Crystal record: Be2CuAlS4 (I-42m)

Be2CuAlS4 was modelled from Be2CuGaS4 (I-42m; itself a constructed crystal) by replacing Ga by Al.

Our DFT code relaxed the cell in r2SCAN, with our DFT code's soft PAW datasets, plane waves to 500 eV, Gaussian smearing of 0.02 eV. That geometry also served for G0W0@PBEsol (VASP). A copy was also relaxed with PBEsol (our DFT code) and the machine-learned potential PET-MAD-S 1.6.

Computing times, on virtual CPUs of a shared AMD EPYC server
Method | k-points | One run
r2SCAN (our DFT code) | 6×6×6 | 26 s on 1 CPU
PBEsol (our DFT code) | 6×6×6 | 28 s on 1 CPU
MVS (VASP) | 6×6×6 | not given
HSE06 (our DFT code) | 4×4×4 | 44 s on 1 CPU
M06-SX (VASP) | 4×4×4 | not given
G0W0@PBEsol (VASP) | 4×4×4 | not given
evGW0@PBEsol (VASP) | 3×3×3 | not given
PET-MAD-S 1.6 | n/a | under 1 s on 1 CPU
One run is the wall time to compute the 8-atom cell from scratch, at fixed geometry with those k-points, plus any analysis of its bands, orbitals and charges, which differs between methods.

The G0W0@PBEsol gap is rough, as its basis and k-mesh aren't fully converged. The formation energy's elemental references include the S8 molecule.

Property | r2SCAN | G0W0@PBEsol | PBEsol | PET-MAD-S 1.6
Band gap (eV) | 2.65 | 3.34 | 2.20 | n/a
Formation energy (eV/atom) | −1.090 | n/a | −0.954 | −1.104
Volume per atom (Å³) | 16.35 | n/a | 16.06 | 16.37
Mean static permittivity | 7.8 | n/a | 8.3 | n/a
Bulk modulus (GPa) | n/a | n/a | 94 | 88
Harmonic-mean electron mass (m_e) | 0.431 | n/a | 0.422 | n/a
Long-wavelength refractive index | 2.35 | n/a | 2.48 | n/a

In r2SCAN the gap is indirect; the valence edge is mainly S p and Cu d. The self-consistent evGW0@PBEsol in the program VASP gives a band gap of 3.52 eV. The cohesive energies that follow leave out zero-point motion and spin-orbit coupling. Auxiliary-field quantum Monte Carlo (AFQMC, in our DFT code with VASP) gives a cohesive energy of 4.43 ± 0.07 eV/atom at the r2SCAN geometry, while PBEsol gives 4.62, r2SCAN gives 4.45, Hartree-Fock gives 2.95 and the RPA on Hartree-Fock's orbitals gives 4.12.

At 0 K, r2SCAN finds no imaginary vibration at the zone centre.

{"space_group": "I-42m (No. 121)", "abc_angstrom": [5.054, 5.054, 10.241], "angles": [90, 90, 90], "sites": [["Be", "4d", 0, 0.5, 0.25], ["S", "8i", 0.2481, 0.2481, 0.3644], ["Cu", "2a", 0, 0, 0], ["Al", "2b", 0, 0, 0.5]]}

Be has 4 S at 2.14 Å; Al has 4 S at 2.25 Å; Cu has 4 S at 2.27 Å.